Relaxed structures: amorphous Hf35Ta35Al30 oxide

A learned potential made each cell by melting and quenching, and DFT then relaxed it at 0 K.

A cell of the glass, with its volume free (Al10Hf12O69Ta12), relaxed in r2SCAN+rVV10:
103
Lattice="10.6501 0 0 0 10.6501 0 0 0 10.6501" pbc="T T T"
O 9.166 0.061 0.142
O 3.031 0.63 0.107
Ta 4.619 1.643 0.241
O 3.738 3.288 0.174
O 0.179 7.763 0.161
O 5.15 10.071 0.307
O 5.295 7.27 0.351
O 6.616 2.606 0.53
O 8.536 4.331 0.465
Hf 9.121 6.317 0.534
O 0.226 2.596 0.759
O 5.414 4.863 1.263
O 2.145 4.959 1.342
Hf 3.357 9.52 1.256
O 2.276 7.65 1.571
Ta 7.223 4.032 1.712
Ta 8.329 9.691 1.653
O 7.467 6.118 1.764
O 10.495 6.063 2.002
Al 5.992 7.187 2.01
O 4.561 2.106 2.12
Al 0.524 7.734 2.095
Ta 3.676 4.026 2.152
O 6.873 8.72 2.33
O 9.771 8.773 2.33
Hf 0.448 4.004 2.366
O 4.436 8.308 2.53
O 2.215 10.427 2.586
O 8.304 0.395 2.858
O 2.222 3.024 2.923
O 8.946 4.021 3.04
O 7.021 2.636 3.153
Al 3.044 7.366 3.3
O 5.349 10.643 3.302
O 0.006 2.038 3.398
O 3.643 5.707 3.373
O 1.294 7.671 3.717
O 4.897 3.816 3.84
O 5.933 6.906 3.857
Hf 1.782 1.114 3.959
Ta 5.299 1.823 3.999
Hf 8.8 1.922 4.04
Ta 5.514 8.99 4.201
O 0.665 4.99 4.257
O 9.096 6.481 4.438
O 3.565 1.595 4.642
Al 8.582 4.809 4.634
Al 5.223 5.419 4.623
O 3.762 8.151 4.805
O 7.199 9.056 5.013
Ta 0.413 6.63 5.108
O 6.942 4.9 5.282
Al 8.375 7.838 5.301
O 1.698 10.021 5.281
O 6.32 1.395 5.482
O 9.121 3.36 5.525
O 9.993 8.493 5.604
O 9.172 0.867 5.771
O 4.788 9.961 5.895
O 1.13 1.638 6
O 1.969 7.234 6.191
O 4.82 5.553 6.406
Ta 3.071 9.133 6.443
Hf 10.631 10.153 6.588
O 10.324 5.902 6.699
O 7.732 7.111 6.782
O 2.314 4.306 6.887
O 3.912 2.019 7.185
Ta 9.059 2.372 7.248
Hf 5.524 0.748 7.322
Ta 2.127 2.508 7.303
Hf 6.721 5.397 7.321
Hf 3.069 6.04 7.486
O 7.215 2.081 7.623
O 8.468 4.319 7.73
O 3.953 7.878 7.652
O 1.593 9.633 7.73
O 10.056 0.878 8.035
O 0.101 3.337 8.028
O 3.884 10.29 8.206
O 9.616 9.05 8.273
O 6.454 9.615 8.316
Ta 10.238 5.184 8.424
Hf 7.849 8.155 8.515
O 1.298 6.3 8.552
O 6.131 6.882 8.779
O 1.687 1.611 8.945
O 6.171 4.384 9.11
O 8.841 6.359 9.124
O 5.569 1.588 9.241
Al 2.316 10.426 9.237
Al 6.996 2.754 9.389
Hf 4.9 8.659 9.368
O 8.787 2.378 9.463
O 3.614 5.827 9.509
Ta 10.454 1.504 9.989
O 2.913 8.743 10.035
Al 10.081 9.198 10.011
Al 5.314 5.671 10.11
O 0.741 10.363 10.14
O 0.147 5.167 10.309
Hf 1.845 6.389 10.52
O 8.351 8.346 10.594

A cell of the glass, with its volume free (Al10Hf11O67Ta12), relaxed in r2SCAN+rVV10:
100
Lattice="10.8615 0 0 0 10.8615 0 0 0 10.8615" pbc="T T T"
O 4.858 2.141 0.041
O 10.371 2.779 0.053
O 4.898 4.913 0.148
O 0.148 5.784 0.11
O 8.039 6.965 0.229
O 2.228 4.743 0.347
Ta 6.364 3.587 0.436
O 2.827 7.193 0.353
O 3.318 9.982 0.41
Ta 7.462 0.176 1.009
Hf 10.586 1.024 1.022
Hf 3.454 3.27 1.034
O 7.273 1.984 1.14
O 5.415 7.804 1.096
O 5.613 10.551 1.437
O 0.787 8.026 1.451
O 7.513 4.538 1.568
Ta 1.479 6.064 1.608
Al 7.083 7.492 1.586
O 7.791 9.103 1.726
O 9 0.342 2.305
O 2.699 1.911 2.32
O 5.059 3.498 2.338
Al 4.878 9.108 2.298
O 0.981 10.641 2.407
O 0.275 4.914 2.498
O 2.98 4.85 2.661
O 10.853 2.129 2.767
O 3.184 9.044 2.803
Al 8.811 9.612 3.014
O 7.13 6.676 3.118
Al 7.535 4.99 3.234
Ta 1.405 8.857 3.177
O 10.222 8.78 3.529
O 1.527 6.901 3.562
Ta 1.672 1.218 3.726
O 5.695 8.781 3.78
Hf 10.642 3.715 3.945
Ta 4.356 4.302 3.968
O 6.392 4.215 4.315
O 8.924 4.707 4.267
O 4.812 6.084 4.581
Al 6.178 7.35 4.641
O 8.15 9.674 4.606
O 1.566 2.906 4.655
O 10.767 0.419 5.027
O 2.92 0.644 4.958
O 4.66 2.702 5.103
O 1.322 9.01 5.102
O 7.472 1.563 5.229
Al 1.087 6.676 5.274
O 0.354 5.105 5.506
Hf 10.048 9.335 5.515
O 7.636 6.857 5.635
O 3.031 4.789 5.717
Al 7.323 10.746 5.715
Ta 6.505 3.012 5.942
O 10.428 7.39 6.05
O 10.34 2.865 6.076
Hf 9.081 5.717 6.114
O 2.35 7.144 6.422
O 5.235 7.642 6.479
Hf 4.08 1.085 6.707
Hf 1.513 3.588 6.674
Ta 4.165 6.035 6.731
O 5.9 10.402 6.66
O 7.877 4.095 6.816
O 8.79 10.47 6.776
Ta 10.307 1.169 6.878
O 3.43 9.88 6.959
O 5.55 4.76 7.083
Ta 1.915 8.931 7.11
O 0.33 10.035 7.233
O 5.787 2.016 7.335
O 3.11 2.669 7.253
Al 5.587 8.942 7.642
O 0.991 1.637 7.849
Al 6.983 4.909 8.241
O 8.768 5.903 8.206
O 7.285 8.771 8.301
O 9.17 1.393 8.351
O 0.741 4.402 8.376
O 3.706 6.215 8.516
O 3.499 0.642 8.843
O 1.808 8.434 8.899
Hf 8.509 10.41 8.9
O 6.385 6.439 9.079
Al 1.901 1.201 9.322
Ta 8.208 7.344 9.299
O 4.843 8.91 9.274
O 9.535 8.715 9.352
O 7.088 3.825 9.621
O 6.813 10.834 9.991
Ta 0.656 4.104 10.212
Hf 4.611 6.833 10.245
O 2.066 2.615 10.326
Hf 4.737 10.843 10.273
O 0.968 0.098 10.42
O 9.15 0.112 10.765
Hf 1.758 8.976 10.765

A cell of the glass, with its volume free (Al11Hf12O68Ta11), relaxed in r2SCAN+rVV10:
102
Lattice="10.6657 0 0 0 10.6657 0 0 0 10.6657" pbc="T T T"
Ta 9.865 1.066 0.01
O 1.141 1.417 0.036
O 0.089 9.935 0.054
O 6.271 4.588 0.286
O 3.842 8.493 0.306
O 8.058 2.168 0.373
O 0.152 5.112 0.379
O 3.817 5.534 0.368
O 5.663 2.184 0.847
Ta 0.832 3.339 1.091
O 5.842 10.164 1.218
O 8.57 10.557 1.163
O 10.004 7.996 1.406
Ta 7.023 1.085 1.522
Hf 4.474 3.783 1.46
Hf 1.995 8.498 1.504
Hf 6.775 6.14 1.588
O 2.595 2.876 1.777
O 8.484 5.402 1.931
O 10.474 1.789 2.045
O 7.365 8.213 2.038
Hf 10.285 6.074 2.119
Al 8.873 9.101 2.177
O 1.606 6.884 2.542
O 5.839 4.702 2.688
O 0.752 4.439 2.765
O 3.565 8.869 2.794
O 5.325 7.088 2.85
Ta 5.622 8.964 2.878
O 1.264 9.804 2.865
O 4.572 2.49 3.296
O 3.339 4.613 3.332
O 7.124 1.341 3.354
Al 2.874 2.823 3.618
Ta 0.183 0.702 3.728
O 9.234 10.047 3.687
O 4.779 10.576 3.735
O 2.098 1.204 3.756
Al 2.043 5.716 3.807
Al 2.946 10.229 3.841
O 9.862 6.752 4.028
Al 5.566 1.42 4.184
Hf 5.013 5.582 4.308
O 6.788 9.062 4.366
O 10.246 2.139 4.73
O 3.297 6.602 4.802
O 0.977 5.327 5.281
O 6.711 6.281 5.272
Al 8.207 9.879 5.258
O 2.614 3.065 5.433
O 0.43 10.461 5.497
O 5.432 4.09 5.572
O 2.963 10.038 5.635
Ta 10.136 6.972 5.828
O 5.303 1.271 5.898
O 8.749 8.291 5.97
O 7.978 3.309 6.069
Al 9.286 2.219 6.206
O 1.207 7.78 6.226
Al 6.716 7.831 6.201
O 4.907 8.078 6.301
O 8.592 0.572 6.394
Ta 1.369 4.059 6.643
Hf 4.317 2.843 6.737
O 6.77 9.64 6.67
Hf 7.105 4.833 6.797
Hf 3.193 7.204 6.78
O 9.341 5.688 6.927
O 3.193 5.118 6.97
Ta 1.382 9.857 7.014
Hf 4.67 10.114 7
O 10.464 3.15 7.267
O 6.973 6.85 7.709
O 2.99 9.05 7.834
O 2.598 3.076 7.926
O 3.998 1.14 7.977
O 5.562 3.959 8.035
O 0.059 8.891 8.12
O 1.502 0.657 8.173
O 1.083 5.209 8.271
Hf 7.648 10.537 8.269
O 3.873 6.691 8.707
O 7.924 4.178 8.803
O 6.682 1.483 8.882
O 5.607 9.741 8.9
O 9.325 0.764 8.961
Hf 9.901 4.697 9.127
Hf 3.132 4.812 9.097
Al 7.532 7.357 9.257
O 8.284 8.951 9.392
Ta 2.644 1.69 9.461
O 9.161 6.617 9.641
Ta 6.409 3.178 9.677
O 4.28 3.16 9.908
Ta 10.355 8.307 9.87
O 10.103 3.016 10.241
O 1.95 3.561 10.169
Al 4.47 7.021 10.295
O 1.32 7.589 10.374
Al 4.751 9.912 10.418
O 3.569 0.487 10.529
O 6.241 7.119 10.451

A cell of the glass, with its volume free (Al10Hf12O69Ta12), relaxed in r2SCAN+rVV10:
103
Lattice="10.8215 0 0 0 10.8215 0 0 0 10.8215" pbc="T T T"
O 2.017 1.063 0.229
O 10.476 7.13 0.249
O 2.061 5.105 0.291
O 9.875 4.546 0.596
O 5.543 7.159 0.559
O 1.849 8.386 0.575
Hf 4.254 5.598 0.931
Ta 7.169 10.108 0.973
O 6.91 1.363 1.128
O 4.274 1.766 1.631
O 9.042 2.385 1.645
O 0.948 3.195 1.644
O 3.336 9.981 1.72
Al 2.802 0.893 1.879
Al 10.129 7.249 2.014
O 3.1 6.733 2.129
O 8.428 6.933 2.333
O 8.453 10.631 2.35
O 3.626 4.208 2.409
O 5.892 5.513 2.539
O 0.198 5.805 2.545
O 6.046 9.664 2.511
Hf 10.096 3.903 2.587
Hf 2.173 8.584 2.712
O 0.069 8.612 2.796
Ta 7.906 1.498 3.169
O 6.556 2.835 3.172
Hf 2.06 5.312 3.225
O 1.991 1.488 3.308
Ta 7.319 6.18 3.646
Ta 5.028 3.861 3.758
O 8.719 4.807 3.809
O 9.334 2.377 4.128
O 1.856 7.098 4.231
O 4.186 8.258 4.195
O 1.828 9.847 4.156
O 0.623 3.963 4.282
O 6.985 7.886 4.447
Ta 5.609 9.497 4.363
O 7.165 0.421 4.589
O 3.575 5.239 4.695
Hf 0.037 9.442 4.827
Hf 1.166 2.075 4.922
O 4.448 2.568 4.881
O 6.181 4.831 4.949
O 4.559 -0.001 5.12
O 10.011 7.591 5.297
O 0.042 0.552 5.61
Ta 3.295 6.983 5.569
Hf 9.412 4.262 5.739
O 8.085 6.037 5.82
O 8.881 9.779 5.966
Al 7.457 0.065 6.338
O 6.404 9.326 6.349
O 2.414 2.786 6.361
O 5.071 6.67 6.373
Ta 8.431 7.955 6.399
O 0.987 8.846 6.494
Hf 4.213 1.466 6.57
O 10.656 2.86 6.697
O 1.94 6.256 6.654
O 10.584 5.412 6.783
O 3.627 8.484 6.915
O 7.942 3.77 7.016
Hf 6.474 5.315 6.97
Al 0.322 7.2 6.975
O 6.11 1.038 7.088
Al 10.234 1.172 7.186
O 2.733 0.25 7.25
O 8.487 1.174 7.363
Al 5.354 8.219 7.361
O 5.478 3.482 7.532
Hf 1.459 4.282 7.457
Al 7.067 2.387 7.748
Al 2.254 9.318 7.651
O 7.021 7.351 7.751
O 9.579 7.673 7.812
O 0.45 0.519 8.447
O 3.079 4.79 8.364
O 1.337 7.749 8.594
Al 4.586 4.231 8.906
O 5.662 5.648 8.913
O 4.019 1.708 9.02
O 1.59 2.895 9.105
O 5.297 8.507 9.105
Ta 2.146 0.963 9.175
O 0.32 5.266 9.334
O 2.806 9.848 9.362
O 7.03 2.401 9.557
O 8.045 5.924 9.803
Ta 6.645 7.194 9.827
O 10.058 2.561 9.878
Al 9.665 5.825 10.218
Ta 1.548 6.909 10.239
O 3.468 6.948 10.229
O 8.594 0.07 10.474
O 4.757 3.867 10.642
Ta 8.531 1.869 10.656
Ta 0.744 3.683 10.681
Hf 3.925 8.957 10.742
Hf 5.177 1.806 10.794
O 7.623 8.561 10.796
O 5.463 10.47 10.807
